Relaxed surfaces of Os3Te8 (R-3)

Miller indices refer to the conventional cell with roughly a = 9.3 Å, c = 11.2 Å. A slab's termination, or an adsorbate's site, needn't be the most stable one. Unless it was free, the lattice is the bulk crystal's, which may come from another functional.

A (10-11) slab (6 Os and 16 Te atoms), relaxed in r2SCAN with the first 11 atoms held:
22
Lattice="6.507 0 0 -0.1495 6.5053 0 0 0 25.8419" pbc="T T F"
Te 2.048 3.996 5.914
Te 5.349 5.432 5.974
Os 6.327 3.131 6.914
Os 2.991 6.253 6.859
Te 3.981 2.157 6.974
Te 0.665 0.652 7.563
Te 0.453 3.908 9.231
Te 3.718 5.543 9.166
Os 6.133 6.276 10.032
Te 5.456 2.138 10.833
Te 2.191 0.503 10.898
Te 5.265 5.392 12.444
Te 2.032 3.8 12.544
Os 6.162 2.982 13.263
Os 2.82 6.219 13.338
Te 3.79 2.116 14.017
Te 0.543 0.578 14.074
Te 0.166 3.84 15.738
Te 3.499 5.378 15.759
Os 5.988 6.347 16.345
Te 4.851 1.956 17.01
Te 1.856 0.248 17.506

A (10-11) slab (6 Os and 16 Te atoms), relaxed in r2SCAN with the first 11 atoms held:
22
Lattice="6.507 0 0 -0.1495 6.5053 0 0 0 25.8419" pbc="T T F"
Te 1.845 0.175 5.827
Te 4.834 1.904 6.293
Os 5.955 6.285 6.966
Te 0.145 3.781 7.581
Te 3.476 5.344 7.615
Te 0.503 0.515 9.217
Te 3.747 2.128 9.305
Os 6.133 2.947 10.058
Os 2.805 6.199 10.058
Te 2.012 3.766 10.81
Te 5.256 5.378 10.898
Te 2.183 0.544 12.44
Te 5.443 2.118 12.501
Os 6.142 6.24 13.314
Te 0.471 3.907 14.062
Te 3.718 5.549 14.174
Te 0.686 0.639 15.766
Os 6.356 3.12 16.392
Te 4.021 2.131 16.46
Os 3.01 6.234 16.486
Te 2.053 3.988 17.42
Te 5.376 5.415 17.354

A (10-11) slab with OH added as an adsorbate (1 H, 1 O, 6 Os and 16 Te atoms), relaxed in r2SCAN with the first 11 atoms held:
24
Lattice="6.507 0 0 -0.1495 6.5053 0 0 0 25.8419" pbc="T T F"
Te 2.048 3.996 5.914
Te 5.349 5.432 5.974
Os 6.327 3.131 6.914
Os 2.991 6.253 6.859
Te 3.981 2.157 6.974
Te 0.665 0.652 7.563
Te 0.453 3.908 9.231
Te 3.718 5.543 9.166
Os 6.133 6.276 10.032
Te 5.456 2.138 10.833
Te 2.191 0.503 10.898
Te 2.048 3.787 12.534
Te 5.294 5.397 12.46
Os 6.189 2.972 13.259
Os 2.826 6.209 13.337
Te 3.827 2.095 14.006
Te 0.551 0.54 14.137
Te 0.196 3.742 15.731
Te 3.491 5.368 15.691
Os 6.008 6.184 16.53
Te 4.923 1.902 16.997
Te 1.952 0.088 17.579
O 5.271 5.291 18.195
H 5.299 5.87 18.962

A (10-11) slab with OH added as an adsorbate (1 H, 1 O, 6 Os and 16 Te atoms), relaxed in r2SCAN with the first 11 atoms held:
24
Lattice="6.507 0 0 -0.1495 6.5053 0 0 0 25.8419" pbc="T T F"
Te 1.845 0.175 5.827
Te 4.834 1.904 6.293
Os 5.955 6.285 6.966
Te 0.145 3.781 7.581
Te 3.476 5.344 7.615
Te 0.503 0.515 9.217
Te 3.747 2.128 9.305
Os 6.133 2.947 10.058
Os 2.805 6.199 10.058
Te 2.012 3.766 10.81
Te 5.256 5.378 10.898
Te 2.198 0.504 12.443
Te 5.477 2.135 12.504
Os 6.153 6.252 13.308
Te 0.522 3.931 14.08
Te 3.742 5.627 14.231
Te 0.683 0.645 15.766
Te 4.02 2.236 16.159
Os 6.392 3.149 16.38
Os 3.027 6.272 16.591
Te 5.431 5.461 17.416
Te 2.125 3.899 17.462
O 2.525 0.429 18.393
H 3.26 0.67 18.968

A (10-11) slab with O2H added as an adsorbate (1 H, 2 O, 6 Os and 16 Te atoms), relaxed in r2SCAN with the first 11 atoms held:
25
Lattice="6.507 0 0 -0.1495 6.5053 0 0 0 25.8419" pbc="T T F"
Te 2.048 3.996 5.914
Te 5.349 5.432 5.974
Os 6.327 3.131 6.914
Os 2.991 6.253 6.859
Te 3.981 2.157 6.974
Te 0.665 0.652 7.563
Te 0.453 3.908 9.231
Te 3.718 5.543 9.166
Os 6.133 6.276 10.032
Te 5.456 2.138 10.833
Te 2.191 0.503 10.898
Te 2.048 3.795 12.521
Te 5.288 5.399 12.461
Os 6.186 2.979 13.255
Os 2.827 6.215 13.338
Te 3.824 2.103 14.004
Te 0.55 0.547 14.126
Te 0.223 3.745 15.728
Te 3.478 5.356 15.703
Os 5.993 6.189 16.553
Te 4.933 1.909 16.982
Te 1.957 0.123 17.584
O 5.368 5.327 18.2
O 5.635 6.105 19.403
H 5.351 5.466 20.073

A (10-11) slab with O2H added as an adsorbate (1 H, 2 O, 6 Os and 16 Te atoms), relaxed in r2SCAN with the first 11 atoms held:
25
Lattice="6.507 0 0 -0.1495 6.5053 0 0 0 25.8419" pbc="T T F"
Te 1.845 0.175 5.827
Te 4.834 1.904 6.293
Os 5.955 6.285 6.966
Te 0.145 3.781 7.581
Te 3.476 5.344 7.615
Te 0.503 0.515 9.217
Te 3.747 2.128 9.305
Os 6.133 2.947 10.058
Os 2.805 6.199 10.058
Te 2.012 3.766 10.81
Te 5.256 5.378 10.898
Te 2.2 0.502 12.449
Te 5.478 2.127 12.498
Os 6.159 6.251 13.307
Te 0.524 3.927 14.066
Te 3.725 5.581 14.222
Te 0.685 0.638 15.766
Te 4.021 2.247 16.085
Os 6.397 3.143 16.37
Os 3.029 6.297 16.625
Te 2.14 3.907 17.443
Te 5.427 5.42 17.379
O 2.833 0.535 18.414
O 1.574 0.123 19.036
H 1.541 0.749 19.774
